Relaxed structures from a DFT study of EtSH adsorbed on β-Si3N4(0001) with 6.0 F and 6.0 NH per nm²

They can include metastable forms and reference structures, such as a clean host or a free molecule. Learned potentials proposed many of the starting structures, and made any amorphous part.

A slab (C2F9H33N60SSi45), relaxed in r2SCAN+rVV10 with the first 60 atoms held:
150
Lattice="13.1581 0 0 -6.5791 11.3953 0 0 0 29" pbc="T T F"
H 10.907 0.976 5
H 6.859 1.361 5
H 1.971 1.461 5
H 4.328 4.775 5
H 0.28 5.159 5
H 8.55 5.26 5
H -2.251 8.573 5
H 6.859 8.957 5
H 1.971 9.058 5
H 4.546 1.866 5.36
H -0.657 2.727 5.36
H 9.268 3.005 5.359
H -2.033 5.664 5.36
H 5.922 6.525 5.36
H 2.689 6.803 5.359
H 4.546 9.463 5.36
H -0.657 10.323 5.36
H -3.89 10.602 5.359
N 8.772 0 6.197
Si 10.487 0.212 6.197
Si 7.731 1.379 6.197
Si 1.52 2.207 6.197
N -0.203 2.392 6.197
N 4.609 2.426 6.197
N 8.752 2.779 6.197
N 2.193 3.798 6.197
Si 3.908 4.011 6.197
Si 1.152 5.177 6.197
Si 8.099 6.006 6.197
N -1.97 6.225 6.197
N 6.376 6.191 6.197
N 2.173 6.577 6.197
N -4.386 7.597 6.197
Si -2.672 7.809 6.197
Si 7.731 8.975 6.197
Si 1.52 9.804 6.197
N -0.203 9.989 6.197
N 4.609 10.023 6.197
N -4.406 10.375 6.197
N 4.386 0 7.649
N 10.985 1.02 7.649
N 1.97 1.372 7.649
N 6.782 1.406 7.649
Si 5.059 1.591 7.649
Si -1.152 2.42 7.649
Si 9.251 3.586 7.649
N -2.193 3.799 7.649
N 4.406 4.818 7.649
N 0.203 5.205 7.649
N 8.549 5.171 7.649
Si -1.52 5.389 7.649
Si 5.427 6.218 7.649
Si 2.672 7.384 7.649
N 4.386 7.597 7.649
N -2.173 8.617 7.649
N 1.97 8.969 7.649
N 6.782 9.003 7.649
Si 5.059 9.188 7.649
Si -1.152 10.017 7.649
Si -3.908 11.183 7.649
N 8.772 0.001 9.105
Si 10.489 0.203 9.093
Si 7.739 1.387 9.093
Si 1.508 2.21 9.093
N -0.219 2.386 9.104
N 4.621 2.414 9.105
N 8.755 2.795 9.103
N 2.191 3.798 9.104
Si 3.908 3.999 9.092
Si 1.159 5.185 9.093
Si 8.089 6.009 9.092
N -1.957 6.213 9.102
N 6.361 6.186 9.102
N 2.176 6.593 9.103
N -4.385 7.596 9.106
Si -2.667 7.797 9.094
Si 7.74 8.982 9.092
Si 1.509 9.809 9.092
N -0.22 9.984 9.106
N 4.622 10.014 9.103
N -4.401 10.39 9.105
N 10.954 1.026 10.539
N 1.988 1.398 10.54
N 6.796 1.379 10.541
N 4.37 4.825 10.535
N 0.214 5.179 10.539
N 8.566 5.194 10.538
N -2.2 8.613 10.544
N 1.992 8.998 10.536
N 6.794 8.969 10.536
Si 5.079 1.589 10.572
Si -1.162 2.407 10.572
Si 9.245 3.602 10.569
Si -1.504 5.385 10.569
Si 5.411 6.206 10.564
Si 2.665 7.404 10.566
Si 5.078 9.185 10.567
Si -1.163 9.999 10.574
Si -3.915 11.2 10.572
N -2.193 3.798 10.661
N 4.385 7.599 10.662
N -2.193 11.394 10.675
N -0.146 2.368 11.95
N 4.612 2.5 11.946
N 6.426 6.161 11.94
N 2.119 6.546 11.941
N -0.141 9.951 11.948
N 4.61 10.089 11.942
N -4.469 10.338 11.946
Si 10.468 0.224 11.981
Si 7.736 1.359 11.985
Si 1.539 2.222 11.984
N 8.705 2.745 11.95
Si 3.884 4.028 11.98
Si 1.153 5.157 11.981
Si 8.11 6.017 11.978
N -1.988 6.273 11.952
Si -2.695 7.811 11.986
Si 7.727 8.947 11.982
Si 1.546 9.817 11.982
N 8.774 0.002 12.136
N 2.193 3.801 12.132
N 8.768 7.593 12.138
H 4.627 1.974 12.811
H -0.605 2.679 12.801
H 9.201 3.012 12.796
H -2.083 5.681 12.773
H 5.958 6.393 12.807
H 2.558 6.832 12.807
H 4.642 9.568 12.809
H -0.606 10.202 12.812
H -4.034 10.627 12.813
F 10.932 1.043 13.267
F 6.778 1.336 13.261
F 2.048 1.401 13.253
F 4.347 4.869 13.255
F 0.217 5.158 13.266
F 8.573 5.202 13.267
F -2.233 8.653 13.262
F 6.768 8.927 13.257
F 2.044 8.998 13.257
H -1.265 6.544 14.846
S -2.068 3.672 14.854
H 10.03 2.896 15.135
H 9.672 5.529 15.441
C -1.454 6.157 15.847
C -2.565 5.122 15.857
H -0.52 5.738 16.226
H -1.737 6.998 16.483
H 10.4 4.773 16.87
